Relaxed surfaces of ILi2O6H3 (P21/m)

Miller indices refer to the conventional cell with roughly a = 5.2 Å, b = 9.1 Å, c = 4.9 Å, beta = 110.9°. A slab's termination, or an adsorbate's site, needn't be the most stable one. Unless it was free, the lattice is the bulk crystal's, which may come from another functional.

A (110) slab (18 H, 6 I, 12 Li and 36 O atoms), relaxed in r2SCAN+rVV10:
72
Lattice="4.9855 0 0 -2.1231 10.2923 0 0 0 26.5673" pbc="T T F"
H 0.835 5.456 6.708
O 0.709 4.843 7.445
O -0.121 9.978 7.419
Li 1.14 8.532 7.778
Li 2.139 3.298 7.86
O 2.335 6.915 8.047
O 3.461 1.856 8.115
H 4.438 1.764 8.348
H -1.08 6.919 8.436
O 0.99 1.974 8.649
O -0.126 7.179 8.647
I 2.199 0.618 8.937
I 1.254 5.866 9.076
O 2.446 4.508 9.356
O 1.475 9.611 9.417
H 3.995 4.727 9.63
H 2.442 9.87 9.632
O -0.042 4.731 9.973
O -1.054 9.894 9.98
Li 1.217 3.068 10.414
Li 0.157 8.348 10.523
O 2.58 1.546 10.644
O 1.46 6.724 10.669
H 3.535 1.69 10.914
H 2.847 7.055 11.361
O -0.05 2.021 11.607
O -1.184 7.175 11.657
Li 1.273 0.416 11.809
Li 0.179 5.604 11.924
O 1.477 3.989 12.337
O 0.374 9.107 12.398
H 2.441 3.982 12.657
H 1.887 9.152 12.75
O 3.962 4.236 12.915
O 2.853 9.416 12.93
I 0.148 2.86 13.214
I -0.792 8.074 13.354
O 1.488 1.518 13.637
O 0.379 6.698 13.653
H 2.454 1.782 13.818
H 1.9 6.952 13.911
O 3.967 1.827 14.169
O 2.864 6.945 14.231
Li -0.824 5.33 14.643
Li 0.206 0.226 14.758
O 0.539 3.759 14.91
O -0.595 8.913 14.96
H 1.494 3.879 15.206
H 0.806 9.244 15.653
O 2.881 4.21 15.898
O 1.761 9.389 15.923
Li 4.184 2.587 16.044
Li 3.124 7.866 16.154
O 0.409 1.04 16.588
O -0.603 6.203 16.595
H 1.899 1.064 16.936
H 0.346 6.208 16.938
O 2.866 1.323 17.151
O 1.895 6.427 17.211
I 3.087 5.068 17.492
I 4.265 0.024 17.63
O -0.518 3.755 17.92
O -1.634 8.96 17.919
H 0.435 4.015 18.131
H -0.097 9.17 18.219
O 2.006 4.019 18.52
O 0.88 9.078 18.453
Li 2.202 7.636 18.707
Li 3.201 2.402 18.79
O 4.462 0.957 19.148
O 3.632 6.092 19.123
H 3.506 5.478 19.86
